Relaxed structures: Fm-3m PbS(110) on Fm-3m Cs2PbCl6(110)

3 cells of PbS(110) on 1 of Cs2PbCl6(110), with [1-1-2] along [1-10]; the film is strained by +0.8% and +0.8% in the plane and −0.6% along its normal. The learned potential PET-MAD placed the film on the substrate, for up to three pairs of terminations. DFT then relaxed up to 6 Å on each side of the interface, with the rest of the substrate held and the rest of the film rigid, and the same atoms of each slab alone.

The interface (30 Cl, 10 Cs, 38 Pb and 33 S atoms), relaxed in r2SCAN+rVV10:
111
Lattice="7.3373 0 0 0 10.3765 0 0 0 56" pbc="T T F"
Cl 5.481 -0.001 7.287
Cl 1.843 10.371 7.285
Pb 7.332 10.374 8.981
Cs 3.665 2.471 9.126
Cl 7.333 2.543 9.059
Cl 7.326 7.827 9.058
Cs 3.667 7.899 9.121
Cl 1.765 10.373 10.842
Cl 5.565 10.373 10.845
Cl 1.89 5.188 10.891
Cl 5.441 5.185 10.887
Cs 0 2.594 12.717
Cl 3.669 2.644 12.717
Pb 3.669 5.188 12.717
Cl 3.669 7.732 12.717
Cs 0 7.782 12.717
Cl 1.87 5.188 14.516
Cl 5.468 5.188 14.516
Cl 1.799 0 14.587
Cl 5.538 0 14.587
Pb 0 0 16.386
Cl 0 2.544 16.386
Cs 3.669 2.594 16.386
Cl 0 7.832 16.386
Cs 3.669 7.782 16.386
Cl 1.799 0 18.185
Cl 5.538 0 18.185
Cl 1.87 5.188 18.256
Cl 5.468 5.188 18.256
Cl 3.667 2.627 19.925
Pb 3.67 5.197 20.045
Cs 0.004 2.533 20.087
Cl 3.674 7.709 20.084
Cs 7.325 7.797 20.137
Cl 1.884 5.109 21.866
Cl 5.468 5.091 21.859
Cl 1.789 9.618 22.538
Cl 5.506 9.68 22.607
Cs 3.665 2.18 23.274
Cl 0.099 2.398 23.605
Cs 3.717 7.187 24.199
Pb 0.045 10.269 24.383
Cl 0.393 7.201 25.816
Cl 3.013 0.056 25.922
Cl 4.874 3.983 25.944
Pb 6.539 5.395 27.706
Pb 4.086 1.973 27.804
Pb 1.669 8.806 27.872
S 6.684 0.144 28.025
S 4.219 7.067 28.025
S 1.729 3.54 28.054
Pb 0.49 1.885 29.814
Pb 2.946 5.332 29.791
Pb 5.388 8.823 29.79
S 5.396 3.615 29.938
S 2.929 0.165 29.963
S 0.48 7.061 29.956
Pb 4.171 1.882 31.993
Pb 6.61 5.341 31.979
Pb 1.723 8.788 31.995
S 6.642 0.127 32.113
S 1.751 3.581 32.099
S 4.196 7.046 32.098
S 2.957 0.138 34.092
Pb 0.511 1.867 34.092
S 5.402 3.597 34.092
Pb 2.957 5.326 34.092
S 0.511 7.055 34.092
Pb 5.402 8.785 34.092
S 6.625 0.138 36.181
Pb 4.18 1.867 36.181
S 1.734 3.597 36.181
Pb 6.625 5.326 36.181
S 4.18 7.055 36.181
Pb 1.734 8.785 36.181
S 2.957 0.138 38.27
Pb 0.511 1.867 38.27
S 5.402 3.597 38.27
Pb 2.957 5.326 38.27
S 0.511 7.055 38.27
Pb 5.402 8.785 38.27
S 6.625 0.138 40.358
Pb 4.18 1.867 40.358
S 1.734 3.597 40.358
Pb 6.625 5.326 40.358
S 4.18 7.055 40.358
Pb 1.734 8.785 40.358
S 2.957 0.138 42.447
Pb 0.511 1.867 42.447
S 5.402 3.597 42.447
Pb 2.957 5.326 42.447
S 0.511 7.055 42.447
Pb 5.402 8.785 42.447
S 6.738 0.055 44.434
S 1.847 3.514 44.434
S 4.293 6.973 44.434
Pb 4.102 1.923 44.458
Pb 6.548 5.382 44.458
Pb 1.656 8.841 44.458
S 2.911 0.165 46.816
Pb 0.463 1.899 46.753
S 5.357 3.624 46.816
Pb 2.909 5.358 46.753
S 0.466 7.082 46.816
Pb 5.355 8.816 46.753
S 6.695 0.081 48.585
Pb 3.974 2.012 48.649
S 1.803 3.54 48.585
Pb 6.42 5.471 48.649
S 4.249 6.998 48.585
Pb 1.528 8.93 48.649

The strained slab of Fm-3m PbS(110) alone (33 Pb and 33 S atoms), relaxed in r2SCAN+rVV10:
66
Lattice="7.3373 0 0 0 10.3765 0 0 0 34.56" pbc="T T F"
Pb 3.962 2.014 6.922
Pb 6.408 5.473 6.924
Pb 1.515 8.932 6.924
S 6.684 0.09 6.988
S 1.793 3.548 6.987
S 4.239 7.008 6.987
S 2.91 0.164 8.745
S 5.355 3.623 8.745
S 0.463 7.081 8.746
Pb 0.438 1.911 8.81
Pb 2.884 5.37 8.81
Pb 5.33 8.829 8.81
S 6.747 0.047 11.123
Pb 4.096 1.921 11.096
S 1.856 3.505 11.122
Pb 6.54 5.379 11.097
S 4.301 6.965 11.122
Pb 1.649 8.838 11.096
S 2.962 0.128 13.105
Pb 0.517 1.858 13.105
S 5.408 3.587 13.105
Pb 2.962 5.317 13.105
S 0.517 7.046 13.105
Pb 5.408 8.775 13.105
S 6.631 0.128 15.194
Pb 4.185 1.858 15.194
S 1.74 3.587 15.194
Pb 6.631 5.317 15.194
S 4.185 7.046 15.194
Pb 1.74 8.775 15.194
S 2.962 0.128 17.282
Pb 0.517 1.858 17.282
S 5.408 3.587 17.282
Pb 2.962 5.317 17.282
S 0.517 7.046 17.282
Pb 5.408 8.775 17.282
S 6.631 0.128 19.371
Pb 4.185 1.858 19.371
S 1.74 3.587 19.371
Pb 6.631 5.317 19.371
S 4.185 7.046 19.371
Pb 1.74 8.775 19.371
S 2.962 0.128 21.46
Pb 0.517 1.858 21.46
S 5.408 3.587 21.46
Pb 2.962 5.317 21.46
S 0.517 7.046 21.46
Pb 5.408 8.775 21.46
S 6.744 0.046 23.447
S 1.853 3.505 23.447
S 4.298 6.964 23.447
Pb 4.108 1.914 23.471
Pb 6.553 5.373 23.471
Pb 1.662 8.832 23.471
S 2.917 0.155 25.828
Pb 0.469 1.889 25.766
S 5.363 3.614 25.828
Pb 2.915 5.348 25.766
S 0.471 7.073 25.828
Pb 5.36 8.807 25.766
S 6.7 0.071 27.598
S 1.809 3.53 27.598
S 4.255 6.989 27.598
Pb 3.98 2.003 27.662
Pb 6.425 5.461 27.662
Pb 1.534 8.92 27.662
